Relaxed surfaces of ScAlO3 (R-3)

Miller indices refer to the conventional cell with roughly a = 5.0 Å, c = 13.6 Å. A slab's termination, or an adsorbate's site, needn't be the most stable one. Unless it was free, the lattice is the bulk crystal's, which may come from another functional.

A (01-12) slab with C added as an adsorbate (4 Al, 1 C, 12 O and 4 Sc atoms), relaxed in RPBE with the first 10 atoms held:
21
Lattice="5.1088 0 0 0 5.5131 0 0 0 21.0689" pbc="T T F"
O 0.738 3.507 6.291
O 1.593 0.863 6.435
Sc 2.388 4.514 6.583
Al 0.115 1.838 6.9
O 4.079 0.361 7.27
O 3.575 2.852 7.355
Al 2.573 1.379 8.102
Sc 5.052 4.299 8.17
O 0.885 2.174 8.566
O 1.867 4.983 8.651
O 3.286 1.254 9.861
O 4.289 4.105 10.137
Sc 5.09 2.096 10.333
Al 2.561 4.975 10.469
O 1.636 3.357 11.055
O 1.024 0.533 11.238
Al 4.989 4.775 11.83
Sc 2.486 1.842 12.187
O 3.359 5.42 12.162
O 4.447 2.479 12.55
C 0.478 3.139 12.885

A (01-12) slab with C added as an adsorbate (4 Al, 1 C, 12 O and 4 Sc atoms), relaxed in RPBE with the first 10 atoms held:
21
Lattice="5.1088 0 0 0 5.5131 0 0 0 21.0689" pbc="T T F"
O 0.738 3.507 6.291
O 1.593 0.863 6.435
Sc 2.388 4.514 6.583
Al 0.115 1.838 6.9
O 4.079 0.361 7.27
O 3.575 2.852 7.355
Al 2.573 1.379 8.102
Sc 5.052 4.299 8.17
O 0.885 2.174 8.566
O 1.867 4.983 8.651
O 3.257 1.266 9.88
O 4.27 4.143 10.067
Sc 5.079 1.998 10.373
Al 2.572 5.054 10.423
O 1.009 0.432 11.198
O 1.703 3.326 11.228
Al 4.914 4.613 11.83
Sc 2.68 1.772 12.225
O 4.449 2.694 12.247
O 3.379 5.389 12.196
C 1.197 3.423 12.586

A (01-12) slab with C added as an adsorbate (4 Al, 1 C, 12 O and 4 Sc atoms), relaxed in RPBE with the first 10 atoms held:
21
Lattice="5.1088 0 0 0 5.5131 0 0 0 21.0689" pbc="T T F"
O 0.738 3.507 6.291
O 1.593 0.863 6.435
Sc 2.388 4.514 6.583
Al 0.115 1.838 6.9
O 4.079 0.361 7.27
O 3.575 2.852 7.355
Al 2.573 1.379 8.102
Sc 5.052 4.299 8.17
O 0.885 2.174 8.566
O 1.867 4.983 8.651
O 3.285 1.282 9.842
O 4.256 4.066 10.079
Sc 0.003 2.043 10.359
Al 2.588 5.005 10.477
O 1.06 0.538 11.3
O 1.515 3.535 11.268
Al 5.103 4.617 11.664
O 3.587 5.512 12.081
Sc 2.64 1.816 12.164
O 4.416 3.001 12.629
C 3.803 2.827 13.768

A (01-12) slab (4 Al, 12 O and 4 Sc atoms), relaxed in RPBE with the first 10 atoms held:
20
Lattice="5.1088 0 0 0 5.5131 0 0 0 21.0689" pbc="T T F"
O 0.738 3.507 6.291
O 1.593 0.863 6.435
Sc 2.388 4.514 6.583
Al 0.115 1.838 6.9
O 4.079 0.361 7.27
O 3.575 2.852 7.355
Al 2.573 1.379 8.102
Sc 5.052 4.299 8.17
O 0.885 2.174 8.566
O 1.867 4.983 8.651
O 3.242 1.31 9.919
O 4.224 4.118 10.003
Sc 0.057 1.993 10.398
Al 2.535 4.912 10.467
O 1.534 3.439 11.214
O 1.03 0.418 11.299
Al 4.994 4.454 11.669
Sc 2.721 1.778 11.983
O 3.515 5.429 12.133
O 4.371 2.784 12.277
